Relaxed surfaces of Al5Mo7N14 (Cmcm)

Miller indices refer to the conventional cell with roughly a = 19.9 Å, b = 4.9 Å, c = 10.2 Å. A slab's termination, or an adsorbate's site, needn't be the most stable one. Unless it was free, the lattice is the bulk crystal's, which may come from another functional.

A (201) slab (20 Al, 28 Mo and 56 N atoms), relaxed in r2SCAN with the first 39 atoms held:
104
Lattice="4.9236 0 0 -2.4618 14.2305 0 0 0 28.375" pbc="T T F"
Al 0 4.959 11.584
Mo 3.265 1.069 11.922
N 4.081 3.078 11.865
N 1.729 13.383 11.996
Al 2.462 11.489 12.18
N -1.586 9.699 12.258
Mo -0.87 7.707 12.409
N 3.317 5.714 12.549
Al 2.462 3.896 12.667
N 1.606 2.078 12.785
Mo 0.87 0.085 12.925
N -0.876 12.323 13.076
Al 0 10.533 13.155
N 0.733 8.639 13.338
Mo 1.659 6.722 13.412
N 0.843 4.714 13.469
N 4.191 1.031 13.84
Al 0 2.833 13.75
Mo 0.792 13.356 13.903
N 1.586 11.445 13.971
Mo -0.789 5.708 14.446
N 3.317 7.604 14.404
N 3.317 3.812 14.487
N -0.876 14.202 14.92
Mo -1.67 12.291 14.988
Al 0 8.584 15.141
N -0.733 10.385 15.051
N 0.843 6.703 15.422
Mo 1.659 4.695 15.479
N 0.733 2.778 15.553
Al 0 0.884 15.737
N 1.586 13.324 15.815
Mo 0.87 11.332 15.966
N 1.606 9.339 16.106
Al 2.462 7.521 16.224
N 3.317 5.703 16.342
Mo 4.053 3.71 16.482
N 3.338 1.718 16.633
Al 0 14.158 16.712
N 3.55 0.34 7.273
N 0.74 11.128 7.409
Mo 1.706 12.767 7.407
N -1.045 6.966 7.831
N 4.193 3.257 7.972
Al -0.095 1.431 8.074
Mo 3.244 5.214 8.077
Mo -0.848 11.715 8.419
N -1.633 13.643 8.438
N -1.698 9.822 8.489
Al 2.565 7.993 8.646
N 1.563 5.977 8.654
Al 2.455 0.288 8.889
N 1.595 2.075 8.929
Mo 0.865 4.1 8.922
Mo 1.613 10.721 9.349
N 0.881 12.721 9.274
Al 0.047 6.934 9.433
N 0.901 8.699 9.461
N -0.771 5.045 9.835
N 4.057 1.122 9.942
Mo 3.246 3.108 9.874
Al 2.48 13.467 10.184
N -1.727 11.631 10.324
N 3.35 7.836 10.444
Mo -0.783 9.743 10.359
Mo 0.789 2.076 10.887
N 1.588 3.979 10.874
N 1.616 0.205 10.985
Mo 1.666 8.676 11.413
N 0.883 10.583 11.363
N 0.744 6.774 11.51
N -0.742 12.235 16.899
N -0.834 8.343 17.001
Mo -1.647 10.331 16.954
Al 0.008 6.42 17.336
N 0.747 4.637 17.382
N 0.873 0.823 17.527
Mo 1.659 2.743 17.487
N 1.622 11.212 17.876
N 1.597 7.435 18.014
Mo 0.797 9.337 17.981
Mo 4.113 1.652 18.536
N 3.347 3.568 18.455
N 0.691 13.973 18.557
Al -0.133 12.237 18.869
Mo 3.275 8.319 19.005
N -0.883 10.32 18.959
N -0.76 6.388 19.085
Mo 1.554 0.674 19.524
N 0.882 2.736 19.461
Al 0.037 4.482 19.516
Al 2.343 11.254 19.645
N -1.71 12.968 19.759
N 1.698 9.329 19.901
Mo 0.879 7.354 19.977
Al 2.567 3.365 20.256
N 1.537 5.498 20.279
N 3.159 1.525 20.44
Mo 1.585 13.896 20.366
N 0.798 11.818 20.542
Al 0.14 10.053 20.675
Mo 3.229 6.239 20.841
N -0.686 8.301 20.928
N 3.821 4.459 21.075

A (201) slab (20 Al, 28 Mo and 56 N atoms), relaxed in r2SCAN with the first 41 atoms held:
104
Lattice="4.9236 0 0 -2.4618 14.2305 0 0 0 28.527" pbc="T T F"
N 0.856 12.694 11.531
Al 0 10.876 11.649
N -0.856 9.058 11.767
Mo 3.332 7.065 11.907
Al 0 3.282 12.137
N -0.876 5.073 12.059
N 0.733 1.389 12.32
Mo -0.803 13.702 12.395
N -1.619 11.694 12.452
Al 2.462 9.813 12.733
N 1.729 8.011 12.822
Mo 0.792 6.106 12.885
N 1.586 4.195 12.953
N 3.317 0.354 13.386
Mo 1.673 12.688 13.428
N 0.856 10.792 13.469
N -0.876 6.952 13.902
N 4.191 3.135 14.033
Mo 3.254 5.041 13.971
Al 0 1.333 14.123
N -1.619 13.683 14.404
N 3.195 9.758 14.535
Mo -0.803 11.675 14.461
Al 2.462 7.864 14.719
N 1.586 6.074 14.797
Mo 0.87 4.081 14.948
N 1.606 2.089 15.088
Al 2.462 0.271 15.206
N 0.856 12.683 15.324
Mo 1.592 10.69 15.464
N 0.876 8.698 15.616
Al 0 6.908 15.694
N -0.733 5.014 15.877
N 4.081 1.088 16.009
Mo 3.265 3.097 15.952
Al 2.462 13.438 16.29
Mo -0.792 9.731 16.442
N -1.729 11.637 16.379
N 3.338 7.82 16.51
N 1.606 3.979 16.943
Mo 0.789 2.083 16.985
N 3.556 6.341 7.337
N 3.115 2.48 7.439
Mo 4.128 4.567 7.548
N -1.02 13.198 7.469
Al 2.297 0.672 7.713
N -0.685 9.331 7.934
Mo -1.406 11.324 7.972
N 0.923 5.26 8.098
Al -0.124 7.478 8.116
Mo 1.574 3.413 8.408
N 0.775 1.43 8.5
Al 2.488 13.797 8.67
N 1.845 12.011 8.838
Al 2.4 6.28 8.935
N 1.571 8.086 8.908
Mo 0.882 10.159 8.905
Mo 4.108 2.456 9.35
N 3.207 4.39 9.302
N 3.335 0.533 9.378
Mo 3.27 9.105 9.828
N -0.856 7.213 9.925
N -0.799 11.023 9.871
Mo 1.657 1.413 10.423
N 0.869 3.321 10.37
N -1.709 13.753 10.525
Al 2.485 11.916 10.605
Mo 0.815 8.073 10.894
N 1.656 10.066 10.887
N 1.727 6.161 10.963
Al 2.455 4.292 11.119
N 3.327 2.427 11.257
Mo 4.057 0.451 11.398
N 1.602 0.186 17.03
N 0.873 10.562 17.428
Mo 1.659 8.664 17.516
N 0.73 6.768 17.563
Al 0.004 4.952 17.703
N 4.053 3.049 17.924
Mo 3.27 1.069 18.013
N 1.744 13.405 18.065
Al 2.509 11.459 18.246
N -1.587 9.674 18.334
Mo -0.869 7.692 18.485
N 3.3 5.721 18.625
N 1.594 2.073 18.93
Mo 0.877 0.051 19.046
Al 2.41 3.905 18.983
N -0.835 12.268 19.086
N 0.716 8.641 19.448
Al 0.114 10.537 19.36
N 0.762 4.721 19.462
Mo 1.622 6.712 19.495
Al -0.092 2.835 19.8
N 4.193 1.001 19.885
N 1.667 11.486 19.954
Mo 0.886 13.325 19.969
N 3.22 7.498 20.443
Mo -0.808 5.626 20.464
N 3.476 3.843 20.623
Mo -1.605 12.087 20.937
N -0.72 13.783 21.011
Al -0.356 8.572 21.082
N -0.763 10.385 21.198

A (112) slab (30 Al, 42 Mo and 84 N atoms), relaxed in r2SCAN with the first 61 atoms held:
156
Lattice="10.2659 0 0 -2.3614 13.9489 0 0 0 25.4941" pbc="T T F"
N 8.293 0.942 10.771
N 4.73 4.427 11.018
Mo -1.154 13.205 11.013
Al 7.904 2.853 11.13
N 5.611 8.151 11.121
Al 6.724 9.828 11.13
N 7.837 11.505 11.139
N 0.814 1.28 11.242
Mo 4.336 6.451 11.247
N 7.516 4.765 11.489
N 8.247 8.597 11.595
Mo 1.633 13.732 11.573
Mo 7.125 6.866 11.688
N 0.477 12.018 11.672
N 3.465 1.83 11.827
Mo 6.692 0.232 12.05
N -0.016 5.362 12.011
Al 3.139 3.785 12.12
N 0.897 9.07 12.11
Al 1.959 10.759 12.12
N 3.197 12.377 12.054
Mo -0.391 7.389 12.244
N 6.381 2.315 12.331
N 2.704 5.721 12.392
Mo 9.502 0.708 12.556
Al 5.841 4.242 12.605
Al 4.66 11.216 12.605
Mo 2.434 7.812 12.693
N 3.549 9.62 12.694
N 5.931 12.861 12.681
N 9.017 2.761 12.805
N 5.611 6.222 12.936
Mo 1.928 1.171 13.048
N -1.548 13.311 13.047
Al 8.787 4.741 13.135
N 6.336 10.071 13.06
Al 7.607 11.715 13.135
Mo 5.126 8.275 13.185
N 1.658 3.262 13.349
N 8.247 6.668 13.41
Mo 4.753 1.594 13.497
Al 1.223 5.198 13.621
Al 0.042 12.173 13.621
N 1.104 13.862 13.631
N 4.378 3.621 13.73
Mo 7.936 8.751 13.691
N -1.196 10.555 13.687
N 0.897 7.153 13.914
N 6.381 0.386 14.146
Mo 7.503 2.117 14.053
N 1.524 10.914 14.069
Mo 0.367 9.2 14.168
N 7.112 4.218 14.252
Mo 0.027 2.532 14.494
N 3.549 7.703 14.499
N 9.017 0.832 14.62
Al 6.724 6.129 14.611
N 4.43 11.427 14.602
Al 5.543 13.104 14.611
N -0.367 4.556 14.723
Mo 3.155 9.727 14.728
N 7.061 11.656 7.522
N 5.653 1.138 7.616
N 6.758 4.616 7.625
Al 7.928 6.123 7.593
Al 6.689 13.466 7.871
N 8.664 1.372 8.05
Mo 5.484 2.978 7.968
N -0.822 5.119 8.101
N 1.901 8.683 8.178
Mo 8.33 3.419 8.265
Mo 2.88 10.298 8.26
N 2.235 12.304 8.345
N 4.489 9.161 8.457
N 1.163 2.202 8.586
Mo 5.565 10.895 8.634
Al 4.392 0.26 8.66
N 2.112 5.692 8.656
Al 3.096 7.376 8.697
Mo 0.792 4 8.844
N 3.866 2.611 8.904
N 5.125 12.952 8.865
Al 7.015 0.905 8.973
N 4.763 6.391 9.139
Mo 8.289 11.341 9.115
Al 5.84 8.043 9.202
N 7.134 9.496 9.243
Mo 3.628 4.544 9.283
N -0.398 10.075 9.404
N 7.893 13.425 9.358
Al 9.984 1.448 9.539
N 6.773 2.917 9.512
N 7.524 6.771 9.477
Mo 0.718 11.759 9.606
Mo 6.312 4.987 9.693
Al 8.728 8.544 9.722
N 0.487 13.925 9.803
Al 2.416 1.927 10.031
N 9.408 3.397 9.988
Al 1.167 8.875 9.98
Mo 3.573 12.225 10.05
Mo 9.096 5.47 10.19
N -0.052 7.288 10.164
N 2.313 10.511 10.182
N 5.57 0.306 10.272
N 2.058 3.889 10.494
N 2.703 7.621 10.618
Mo 6.315 12.807 10.595
Mo 1.549 5.921 10.699
N 5.203 11.056 10.691
Mo 2.822 3.053 15.033
N 6.332 8.067 14.951
N 7.057 11.893 15.035
N 1.664 1.355 15.122
N 2.316 5.105 15.232
Mo 5.942 10.138 15.183
N -1.229 8.68 15.471
N 4.404 1.696 15.574
Mo 5.529 3.498 15.575
N -0.308 12.423 15.562
Al 2.002 7.087 15.713
Mo -1.574 10.709 15.68
Al 3.217 0.113 15.767
N 5.234 5.583 15.753
Al 5.932 0.498 16.028
N 1.509 9.004 15.951
N 7.127 2.173 16.146
Mo 8.332 3.987 16.088
Mo 1.279 11.168 16.129
N 7.852 6.079 16.213
Al 4.698 7.614 16.222
N 2.403 12.872 16.319
Mo 0.759 4.443 16.439
N 4.38 9.566 16.396
Al 8.748 0.991 16.529
Mo 3.987 11.594 16.541
N 5.129 13.409 16.539
N -0.381 2.615 16.599
N 0.536 6.422 16.826
Al 7.499 8.165 16.77
Mo 3.545 4.999 16.863
N 7.107 10.053 16.887
Al 1.235 1.571 17.038
Mo 6.748 12.067 17.012
N 2.246 3.279 17.067
Al -0.078 8.721 17.061
N 3.322 6.804 17.223
N 7.78 13.821 17.27
N -0.228 10.623 17.399
Mo 6.355 5.353 17.502
Mo -0.857 12.639 17.47
N 2.475 0.299 17.573
N 5.072 3.923 17.561
Mo 9.17 6.107 17.711
N 8.03 4.525 18.085
N 8.837 7.896 18.127

A (101) slab (30 Al, 42 Mo and 84 N atoms), relaxed in r2SCAN with the first 66 atoms held:
156
Lattice="4.9236 0 0 0 22.3717 0 0 0 28.6008" pbc="T T F"
N 1.729 8.896 11.579
N 0.733 20.082 11.579
Mo 3.251 5.765 11.697
Mo 4.135 16.951 11.697
N 1.729 2.634 11.815
N 0.733 13.82 11.815
Al 2.462 10.75 12.007
Al 0 21.935 12.007
N 4.068 7.576 12.26
N 3.317 18.762 12.26
Mo 0.803 4.475 12.354
Mo 1.659 15.661 12.354
N 4.048 1.286 12.502
N 3.338 12.472 12.502
N 1.619 6.398 12.939
N 0.843 17.584 12.939
Mo 3.332 3.223 12.992
Mo 4.053 14.409 12.992
N 1.586 0.169 13.071
N 0.876 11.355 13.071
Al 2.462 8.27 13.271
Al 0 19.456 13.271
N 4.068 5.157 13.493
N 3.317 16.343 13.493
Mo 0.792 2.003 13.614
Mo 1.67 13.188 13.614
N 3.195 10.007 13.758
N 4.191 21.193 13.758
Al 0 6.918 13.96
Al 2.462 18.104 13.96
N 1.729 3.829 14.161
N 0.733 15.015 14.161
Mo 3.254 0.648 14.305
Mo 4.131 11.833 14.305
N 0.856 8.679 14.426
N 1.606 19.865 14.426
Al 2.462 5.566 14.649
Al 0 16.752 14.649
N 4.048 2.481 14.848
N 3.338 13.667 14.848
Mo 1.592 10.613 14.927
Mo 0.87 21.799 14.927
N 3.305 7.438 14.98
N 4.081 18.624 14.98
N 1.586 1.364 15.417
N 0.876 12.55 15.417
Mo 4.121 9.361 15.565
Mo 3.265 20.547 15.565
N 0.856 6.26 15.659
N 1.606 17.446 15.659
Al 2.462 3.087 15.912
Al 0 14.272 15.912
N 4.191 0.016 16.104
N 3.195 11.202 16.104
Mo 1.673 8.071 16.222
Mo 0.789 19.257 16.222
N 3.195 4.94 16.34
N 4.191 16.126 16.34
Al 0 1.87 16.532
Al 2.462 13.056 16.532
N 0.856 9.882 16.786
N 1.606 21.068 16.786
Mo 4.121 6.781 16.879
Mo 3.265 17.967 16.879
N 0.876 3.592 17.028
N 1.586 14.778 17.028
N 3.09 0.839 7.27
N 4.296 12.024 7.27
Mo 4.033 2.243 7.965
N 1.714 10.385 8.047
Mo 3.353 13.429 7.965
N 0.748 21.571 8.047
Mo 1.49 0.929 8.462
N 3.314 4.241 8.485
Mo 0.971 12.115 8.462
N 4.071 15.427 8.485
N 4.135 9.072 8.681
N 3.251 20.258 8.681
N 0.802 2.886 8.905
Al 2.64 5.941 8.912
N 1.66 14.072 8.905
Al 4.746 17.127 8.912
Mo 3.345 10.844 9.081
Mo 4.041 22.03 9.081
N 1.742 7.6 9.254
N 0.72 18.785 9.254
Al 4.844 4.459 9.538
Al 2.542 15.644 9.538
N 3.132 1.545 9.665
Mo 0.858 9.547 9.709
N 4.254 12.731 9.665
Mo 1.604 20.733 9.709
N 4.149 6.395 9.923
N 3.237 17.581 9.923
Al 2.357 3.287 9.957
Al 0.104 14.473 9.957
N 0.811 0.202 10.329
N 1.651 11.388 10.329
Mo 3.356 8.329 10.381
Mo 4.029 19.515 10.381
N 1.582 5.138 10.46
N 0.88 16.324 10.46
N 4.095 10.246 10.907
N 3.29 21.432 10.907
Mo 0.828 7.06 11.053
Mo 1.634 18.246 11.053
N 4.069 3.943 11.208
N 3.316 15.129 11.208
Al 2.444 0.783 11.336
Al 0.018 11.969 11.336
N 3.329 8.676 17.411
N 4.056 19.862 17.411
Mo 1.598 5.523 17.52
Mo 0.864 16.709 17.52
N 3.337 2.464 17.585
N 4.048 13.65 17.585
Al 2.455 10.575 17.795
Al 0.007 21.761 17.795
N 0.867 7.451 18.041
N 1.595 18.637 18.041
N 0.727 1.141 18.245
Mo 4.118 4.292 18.15
N 1.735 12.326 18.245
Mo 3.268 15.478 18.15
N 3.18 6.148 18.714
Al 0.027 9.187 18.658
N 4.206 17.333 18.714
Al 2.435 20.373 18.658
Mo 1.664 2.938 18.808
Mo 0.797 14.123 18.808
N 4.064 10.982 18.897
N 3.322 22.168 18.897
Al 2.523 7.991 19.133
Al 4.862 19.177 19.133
N 0.858 4.781 19.349
N 1.604 15.967 19.349
N 1.676 9.789 19.387
N 0.786 20.975 19.387
Mo 4.065 1.7 19.456
Mo 3.32 12.886 19.456
Mo 1.609 0.46 20.035
N 3.331 3.619 19.971
Mo 0.853 11.646 20.035
N 4.054 14.805 19.971
N 3.914 8.615 20.197
N 3.472 19.801 20.197
Al 2.461 5.281 20.432
Al 0.001 16.467 20.432
N 0.775 2.272 20.578
N 1.687 13.458 20.578
Mo 3.263 10.359 20.665
Mo 4.123 21.545 20.665
Al 0.056 3.99 21.01
Al 2.406 15.176 21.01
N 3.204 0.747 21.177
N 4.182 11.933 21.177

A (111) slab (30 Al, 42 Mo and 84 N atoms), relaxed in r2SCAN with the first 66 atoms held:
156
Lattice="10.2659 0 0 -1.1807 11.2262 0 0 0 28.4275" pbc="T T F"
Mo 5.511 7.924 11.615
Al 6.724 10.701 11.553
N 7.112 6.473 11.806
N 4.73 1.006 11.934
Al 8.787 5.243 11.883
N 2.284 9.512 11.898
N -0.016 3.969 12.047
Mo 1.548 2.531 12.084
Mo 8.322 8.219 12.243
N -0.367 6.788 12.293
N 7.516 1.181 12.487
N 2.704 4.192 12.522
Al 1.223 5.527 12.486
N 5.201 9.817 12.528
Al 3.139 0.054 12.783
Mo 4.336 2.859 12.78
Mo 0.747 8.507 12.855
N 2.284 7.13 13.019
N 7.837 10.094 13.117
N -0.016 1.587 13.168
N 5.611 4.514 13.187
Mo 7.125 3.116 13.327
Al 5.841 0.338 13.386
Mo 3.572 8.77 13.413
N 2.704 1.81 13.643
Al 6.724 6.106 13.716
N 5.201 7.42 13.655
N 8.247 4.791 13.776
N 0.477 10.401 13.789
Al 8.787 0.648 14.045
Mo 9.875 3.441 14.018
Mo 6.323 9.095 14.104
N 7.837 7.698 14.244
N 5.611 2.118 14.315
N 3.197 10.625 14.263
N 0.897 5.082 14.412
Al 1.223 0.932 14.649
Mo 2.434 3.704 14.577
Mo 9.112 9.353 14.652
N 8.247 2.395 14.904
Al 1.959 6.684 14.945
N 0.477 8.02 14.91
N 5.931 11.031 14.944
N 3.549 5.424 15.138
Mo 5.126 3.992 15.188
Mo 1.633 9.68 15.347
N 3.197 8.243 15.384
N 0.897 2.7 15.533
Al 4.66 6.968 15.549
N 8.718 11.205 15.497
N 6.336 5.738 15.626
Mo 7.936 4.288 15.816
Al 6.724 1.51 15.878
Mo 4.33 9.959 15.94
N 5.931 8.508 16.131
N 2.284 0.321 16.223
Al 7.607 7.278 16.208
N 3.549 3.041 16.259
Mo 0.367 4.567 16.409
N 9.069 6.004 16.372
N 8.718 8.823 16.618
Mo 7.141 10.255 16.568
N 6.336 3.216 16.812
N 1.524 6.227 16.847
Al 0.042 7.562 16.811
N 5.201 0.626 16.853
Mo 6.953 5.869 7.429
N 8.431 4.48 7.486
N 3.378 7.437 7.629
N 4.522 10.276 7.614
N 1.192 2.102 7.672
Al -0.183 3.438 7.837
N 0.892 4.944 7.824
Mo 2.584 0.579 7.873
Mo 9.571 6.159 8.097
N 6.37 7.68 8.137
N 3.851 2.079 8.235
Al 2.484 3.517 8.268
Mo 5.478 0.716 8.51
Mo 2.047 6.497 8.547
Al 3.228 9.153 8.484
N 3.463 5.032 8.745
N 9.088 8.021 8.815
Al 5.907 9.505 8.771
N 0.012 10.779 8.836
N 6.733 2.335 8.875
Mo 4.773 6.665 9.04
Mo 8.239 0.971 9.059
Al 7.766 3.905 9.251
N 6.406 5.349 9.312
N 2.619 11.019 9.335
N 9.387 2.705 9.459
N 1.662 8.388 9.477
Al 8.778 9.815 9.522
Mo 0.724 1.392 9.683
Mo 7.515 7.068 9.768
N 4.444 8.551 9.916
N 9.047 5.672 9.958
N 6.725 0.065 10.058
N 2.045 3.042 10.129
Mo 3.591 1.676 10.274
Al 1.172 10.116 10.318
Mo 0.04 7.33 10.364
N 9.411 0.362 10.605
Al 3.141 4.677 10.622
N 1.661 5.996 10.606
N 7.125 8.95 10.651
N 4.728 3.371 10.822
Mo 6.292 1.945 10.877
N 4.4 6.216 11.045
Mo 2.822 7.651 11.018
N 2.056 0.677 11.226
Al 5.851 4.932 11.215
N -0.391 9.168 11.189
N 7.505 3.692 11.291
Mo 9.092 2.257 11.487
Al 1.979 2.094 17.118
Mo 3.145 4.886 17.091
Mo -0.414 10.525 17.157
N 1.131 9.157 17.302
N 7.87 0.911 17.41
N 9.033 3.675 17.502
N 4.4 6.512 17.503
Mo 5.945 5.151 17.634
Al 4.638 2.312 17.825
Mo 2.423 10.812 17.751
N 1.52 3.832 17.963
N 4.051 9.513 17.968
N 0.55 1.168 18.081
N 7.051 6.858 18.117
Al 5.667 8.278 18.17
Mo 6.336 0.025 18.442
Mo 8.68 5.556 18.409
Al 7.646 2.623 18.546
N 3.126 1.421 18.567
N 4.365 4.143 18.586
N 6.669 9.873 18.559
N -0.287 7.18 18.687
Mo 9.182 0.251 18.933
Mo 1.133 5.726 18.9
Al -0.019 3.086 18.974
N 7.106 4.495 19.235
Al 0.699 8.69 19.171
N -0.676 10.105 19.196
N 5.966 1.929 19.252
Mo 3.821 6.039 19.462
Mo 1.747 0.395 19.559
N 2.273 7.282 19.624
Al 3.369 8.787 19.591
N 8.993 1.934 19.8
N -0.203 4.795 19.818
N 1.979 10.107 19.758
N 4.997 7.771 19.916
Al 5.56 3.599 19.973
Mo 6.388 6.318 20.107
N 5.132 5.164 20.918

A (401) slab (30 Al, 42 Mo and 84 N atoms), relaxed in r2SCAN with the first 67 atoms held:
156
Lattice="4.9236 0 0 -2.4618 22.6284 0 0 0 28.7089" pbc="T T F"
N -0.733 9.444 11.593
Al 2.462 22.13 11.573
Mo -1.592 19.262 11.653
N 1.606 6.419 11.764
Al 2.462 16.345 11.834
N 0.843 3.701 11.943
N 3.317 0.663 11.965
Mo 1.67 13.429 12.012
N 1.729 20.448 12.224
Mo 3.265 7.647 12.266
Al 2.462 4.73 12.447
N -0.876 17.418 12.424
N -1.586 14.67 12.471
Mo 1.659 1.812 12.629
N 0.733 11.64 12.67
N 1.606 8.797 12.93
Mo 0.792 18.659 12.883
N 4.081 5.758 12.952
N 3.317 3.041 13.131
Al 0 15.743 13.06
Mo -0.87 12.826 13.241
N 0.733 0.016 13.302
Al 0 9.958 13.322
N 1.586 16.866 13.549
Mo 0.789 7.01 13.566
N -0.876 19.782 13.583
Al 0 4.061 13.81
N 0.733 14.003 13.83
Mo 4.053 1.193 13.89
N 3.317 10.978 14.001
Al 2.462 20.905 14.071
N 1.606 5.223 14.201
N -0.843 8.261 14.18
Mo -1.67 17.989 14.249
N 0.733 2.38 14.461
Mo 1.659 12.207 14.503
Al 2.462 9.29 14.684
N 1.586 19.23 14.708
N 0.876 21.978 14.66
Mo 3.265 6.372 14.865
N -0.733 16.2 14.907
Mo 1.67 0.59 15.12
N 0.843 10.318 15.189
N 3.317 13.356 15.167
Al 0 20.303 15.297
N 1.606 7.601 15.368
N 4.191 4.576 15.539
Mo 0.87 17.386 15.478
Al 0 14.518 15.559
N 3.338 1.713 15.82
Mo -0.789 11.569 15.803
N -1.586 21.426 15.786
Al 0 8.621 16.047
Mo 0.87 5.753 16.127
N -0.733 18.563 16.067
N 1.606 15.538 16.238
Al 0 2.836 16.308
N 3.317 9.783 16.438
N 0.843 12.821 16.417
Mo 1.67 22.549 16.485
N -0.733 6.939 16.698
Mo -1.659 16.767 16.74
N 0.876 1.161 16.945
N 1.586 3.909 16.897
Al 2.462 13.849 16.921
Mo 1.659 10.932 17.102
N 0.733 20.759 17.144
N -0.653 19.806 7.307
N -0.662 8.162 7.933
Mo 0.631 21.021 7.906
Al -0.055 18.145 8.134
N 0.633 2.46 8.231
Mo -0.8 15.469 8.342
N -0.733 22.311 8.44
Mo 0.6 9.459 8.476
N 0.909 16.491 8.579
N 1.583 19.226 8.581
Al 0.18 0.734 8.831
Mo 4.172 3.579 8.817
Al 0.169 6.696 8.781
N 3.171 13.63 8.818
Mo -1.74 20.484 8.99
N -0.849 10.708 9.078
N 1.615 7.798 9.183
N 0.596 4.933 9.294
Al 2.436 17.543 9.263
Mo 1.609 14.755 9.433
N 3.304 1.859 9.536
Al 2.625 11.898 9.593
Mo 3.213 8.877 9.68
N 1.662 21.765 9.737
N -0.884 18.762 9.782
Mo 1.696 3.103 9.945
N 0.902 12.843 10.141
N -1.71 15.927 10.076
Al 2.492 0.135 10.205
N 1.613 10.114 10.19
Mo 0.81 19.888 10.404
N -0.752 7.096 10.472
N 0.852 1.213 10.724
N 3.284 4.236 10.687
Mo -0.792 14.13 10.66
Al 0.052 11.195 10.773
N -0.878 21.086 10.854
Mo 0.871 8.288 11.032
Al -0.033 5.367 11.074
N 1.724 18.095 11.082
Mo 4.122 2.445 11.325
N 3.357 12.333 11.336
N 0.887 15.23 11.365
Mo 3.272 5.136 17.361
N -0.828 14.875 17.441
N 1.618 17.889 17.355
Al 2.484 2.213 17.592
N 3.318 12.145 17.595
Mo -0.87 21.926 17.697
N 0.737 9.139 17.778
Al -0.005 19.088 17.811
N 4.085 3.356 18.018
N 1.57 6.239 18.031
Mo 0.815 16.146 18.039
N 3.215 0.483 18.269
Mo -0.874 10.297 18.332
Al 0.041 13.231 18.293
N -1.636 20.113 18.452
Al -0.054 7.419 18.563
N -0.862 17.349 18.63
N 1.656 14.351 18.683
Mo 0.752 4.456 18.788
N 0.746 11.496 18.89
Mo 1.633 21.333 19.008
N 4.074 5.719 19.155
N 3.294 8.461 19.181
Mo -1.684 15.495 19.423
Al 2.45 18.536 19.35
N 1.902 2.602 19.454
N 0.769 19.416 19.551
N -1.646 22.379 19.59
Al 2.283 6.839 19.72
Mo 1.692 9.733 19.684
N 1.638 16.749 19.841
Mo 3.171 3.999 19.899
Al 2.306 0.794 19.961
N -0.584 13.659 20.078
N 3.3 10.801 20.181
N 0.797 7.915 20.274
Mo -0.768 20.65 20.254
N 1.882 5.167 20.511
Al -0.097 17.849 20.466
Al -0.18 11.9 20.58
Mo 0.77 15.013 20.553
N 0.698 21.922 20.756
Mo -0.635 9.152 20.905
N -1.472 19.001 20.953
N -0.597 16.134 21.125
N 0.657 10.437 21.423
